Relaxed point defects in Sr3BiP (P21/c)

Each is one defect in a periodic cell, named by the atoms that it adds and removes. Nearby atoms may have rearranged, and its site needn't be the most stable one. Unless it was free, the lattice is the bulk crystal's, which may come from another functional.

S in place of one P atom (Bi12P11SSr36, atomic moments summing to 0.2 μB), relaxed in r2SCAN+rVV10:
60
Lattice="1.499 8.4829 -8.8501 -9.275 8.4829 -0.0274 7.7761 8.4829 8.8775" pbc="T T T"
Sr 1.594 8.457 -6.924
Bi -2.678 12.163 -6.84
Bi -4.392 16.361 -6.491
Sr 0.594 12.787 -6.387
Sr -1.53 9.6 -5.002
Sr -5.081 11.006 -4.591
Sr 4.21 10.985 -4.636
P 0.233 6.751 -4.482
S 1.336 10.426 -4.478
P 0.242 15.156 -4.549
Sr -2.594 14.312 -4.169
Sr -6.19 15.939 -3.716
Sr 3.022 16.01 -3.736
Sr 0.845 4.235 -2.471
Sr 0.784 12.744 -2.529
Bi -3.424 17.528 -2.35
Bi -3.478 8.972 -2.314
Bi -5.163 13.267 -2.063
Bi 4.143 13.253 -2.11
Sr -0.177 8.445 -1.869
Sr -0.121 16.983 -1.936
Sr -2.264 11.756 -0.811
Sr -2.29 3.27 -0.717
Sr -2.258 20.275 -0.693
Sr -5.855 10.196 -0.181
Sr 3.423 18.689 -0.199
P -0.562 6.084 -0.084
Sr 3.473 10.229 -0.123
P -0.514 14.6 -0.088
P -0.548 23.063 -0.071
P 0.568 10.858 0.026
P 0.518 2.391 0.124
P 0.53 19.373 0.071
Sr -3.471 6.73 0.189
Sr -3.423 15.215 0.175
Sr 5.828 15.249 0.196
Sr 2.26 5.197 0.717
Sr 2.27 13.691 0.669
Sr 2.257 22.141 0.673
Sr 0.136 8.513 1.916
Sr 0.134 16.991 1.916
Bi -4.159 12.145 2.059
Bi 5.134 12.201 2.123
Bi 3.423 7.924 2.349
Bi 3.428 16.435 2.357
Sr -0.883 12.727 2.466
Sr -0.86 21.247 2.533
Sr -3.019 9.389 3.707
Sr 6.269 9.436 3.752
Sr 2.687 11.003 4.247
P -1.298 15.12 4.331
P -0.213 10.347 4.472
P -0.211 18.837 4.51
Sr -4.185 14.442 4.583
Sr 5.095 14.512 4.633
Sr 1.507 16.008 5.112
Sr -0.63 12.721 6.316
Bi 4.363 9.031 6.51
Bi 2.653 13.27 6.751
Sr -1.625 16.957 6.931

S in place of one P atom (Bi24P23SSr72, charge +1), relaxed in r2SCAN+rVV10:
120
Lattice="10.774 8.4829 -8.8226 10.774 -8.4829 -8.8226 -17.0511 0 -8.9049" pbc="T T T"
Sr 4.609 -0.039 -24.643
Sr 1.467 0.957 -22.843
P 3.239 -1.77 -22.21
S 4.259 1.938 -22.143
Sr 0.32 -2.504 -21.947
Sr 6.07 -1.035 -21.399
Bi -0.395 0.558 -20.062
Bi 8.831 0.556 -20.03
Bi -2.115 -3.679 -19.81
Bi -2.118 4.794 -19.809
Sr 2.848 -0.066 -19.589
Sr 12.144 -0.006 -19.599
Sr 0.725 -5.206 -18.393
Sr 0.72 3.281 -18.397
Sr -2.852 -6.754 -17.905
Sr -2.843 1.727 -17.914
P 2.449 -2.418 -17.783
P 11.732 -2.4 -17.763
Sr 6.462 1.722 -17.823
P 3.545 2.352 -17.711
P -5.743 -6.082 -17.593
P -5.733 2.407 -17.645
P 12.809 2.389 -17.596
Sr -0.44 -1.736 -17.518
Sr 8.838 -1.749 -17.496
Sr -0.433 6.747 -17.521
Sr -4.002 -3.273 -17.042
Sr 5.263 -3.302 -16.994
Sr -4.011 5.18 -17.037
Sr 5.269 5.187 -17.017
Sr -6.156 0.018 -15.815
Sr 3.122 0 -15.783
Sr 12.397 0 -15.755
Bi -1.169 -4.81 -15.616
Bi 8.114 -4.802 -15.593
Bi -1.16 3.681 -15.625
Bi 8.115 3.69 -15.593
Bi -2.869 -0.553 -15.388
Bi -2.889 7.916 -15.367
Sr -7.159 -4.163 -15.281
Bi 6.41 -0.571 -15.346
Bi 15.694 -0.551 -15.328
Sr 2.126 -4.251 -15.195
Sr 11.402 -4.243 -15.166
Sr 2.131 4.244 -15.204
Sr 11.399 4.244 -15.17
Sr -7.138 4.255 -15.222
Sr -0.016 -7.545 -13.976
Sr -0.014 0.946 -13.978
Sr -9.301 0.955 -14.002
Sr 9.262 0.949 -13.95
Sr -3.601 -5.986 -13.528
Sr 5.683 -5.979 -13.454
Sr -3.593 2.495 -13.492
P -7.563 -1.854 -13.379
P 1.708 -1.849 -13.369
Sr 5.694 2.511 -13.434
Sr 14.956 2.513 -13.429
P 1.706 6.634 -13.371
P 10.988 -1.846 -13.335
P 2.784 -6.646 -13.194
P -6.495 1.846 -13.226
P 12.068 1.844 -13.165
P 2.794 1.85 -13.219
Sr -10.47 -2.499 -13.12
Sr -1.189 -2.509 -13.104
Sr 8.094 -2.516 -13.067
Sr -1.17 5.947 -13.096
Sr 8.088 5.973 -13.071
Sr -4.758 -0.953 -12.61
Sr 4.513 -0.954 -12.576
Sr 13.788 -0.951 -12.558
Sr 4.511 7.524 -12.579
Sr -6.938 -4.217 -11.387
Sr 2.369 -4.249 -11.357
Sr -6.908 4.216 -11.37
Sr 2.374 4.23 -11.36
Sr 11.641 -4.237 -11.321
Sr 11.639 4.24 -11.332
Bi 7.363 -7.93 -11.175
Bi -1.912 0.545 -11.202
Bi -11.189 0.551 -11.218
Bi 7.367 0.561 -11.17
Bi -3.645 -3.726 -10.997
Bi -3.613 4.759 -10.951
Bi 5.657 -3.691 -10.929
Bi 5.658 4.796 -10.926
Sr -7.897 0 -10.799
Sr 1.38 -0.01 -10.776
Sr 10.656 0.007 -10.753
Sr -0.76 -5.198 -9.552
Sr 8.503 -5.205 -9.528
Sr -0.76 3.27 -9.539
Sr 8.512 3.292 -9.516
Sr 4.932 -6.753 -9.033
P -8.31 -2.418 -8.979
Sr -4.337 1.72 -9.048
Sr 4.941 1.734 -9.015
P 0.95 -2.402 -8.938
P 10.233 -2.383 -8.915
P 10.238 6.098 -8.894
P -7.237 2.389 -8.796
P 2.044 2.391 -8.77
Sr -1.948 -1.745 -8.694
Sr 7.33 -1.723 -8.668
Sr 7.332 6.749 -8.66
Sr 3.757 -3.289 -8.16
Sr 3.763 5.196 -8.155
Sr -7.653 -0.007 -6.961
Sr 1.616 0.001 -6.928
Bi 6.629 -4.794 -6.739
Bi 6.624 3.696 -6.731
Bi -4.367 -0.571 -6.537
Bi 4.907 -0.562 -6.506
Sr -1.515 0.948 -5.127
Sr 4.183 2.507 -4.597
P 0.209 -1.847 -4.506
P 1.288 1.845 -4.325
Sr 3.012 -0.954 -3.728
Sr -0.122 -0.001 -1.926

S in place of one P atom (Bi12P11SSr36, atomic moments summing to 0.2 μB), relaxed in HSE06:
60
Lattice="1.499 8.4829 -8.8501 -9.275 8.4829 -0.0274 7.7761 8.4829 8.8775" pbc="T T T"
Sr 1.595 8.464 -6.922
Bi -2.684 12.164 -6.838
Bi -4.391 16.36 -6.486
Sr 0.581 12.8 -6.393
Sr -1.523 9.611 -5.005
Sr -5.093 11.009 -4.592
Sr 4.222 10.983 -4.639
P 0.233 6.747 -4.47
S 1.348 10.435 -4.49
P 0.244 15.155 -4.542
Sr -2.593 14.321 -4.169
Sr -6.188 15.924 -3.718
Sr 3.025 16.006 -3.746
Sr 0.857 4.229 -2.468
Sr 0.785 12.735 -2.52
Bi -3.427 17.528 -2.352
Bi -3.483 8.976 -2.317
Bi 4.144 13.25 -2.108
Bi -5.15 13.259 -2.057
Sr -0.183 8.423 -1.855
Sr -0.128 16.974 -1.935
Sr -2.255 11.747 -0.813
Sr -2.296 3.266 -0.714
Sr -2.258 20.272 -0.685
Sr -5.868 10.191 -0.176
Sr 3.423 18.693 -0.202
P -0.561 6.079 -0.074
Sr 3.47 10.222 -0.117
P -0.515 14.604 -0.081
P -0.546 23.064 -0.067
P 0.57 10.854 0.024
P 0.51 2.391 0.121
P 0.531 19.373 0.061
Sr -3.471 6.718 0.186
Sr -3.421 15.224 0.174
Sr 5.834 15.251 0.198
Sr 2.262 5.2 0.71
Sr 2.265 13.701 0.676
Sr 2.257 22.144 0.667
Sr 0.146 8.519 1.923
Sr 0.137 17.003 1.915
Bi -4.159 12.147 2.053
Bi 5.126 12.205 2.118
Bi 3.428 7.922 2.351
Bi 3.431 16.443 2.359
Sr -0.879 12.734 2.466
Sr -0.868 21.256 2.529
Sr -3.019 9.392 3.715
Sr 6.268 9.443 3.75
Sr 2.682 11.01 4.249
P -1.299 15.12 4.334
P -0.215 10.347 4.467
P -0.217 18.841 4.5
Sr -4.183 14.448 4.582
Sr 5.094 14.512 4.625
Sr 1.504 15.995 5.109
Sr -0.622 12.714 6.31
Bi 4.361 9.028 6.505
Bi 2.657 13.262 6.753
Sr -1.628 16.945 6.928
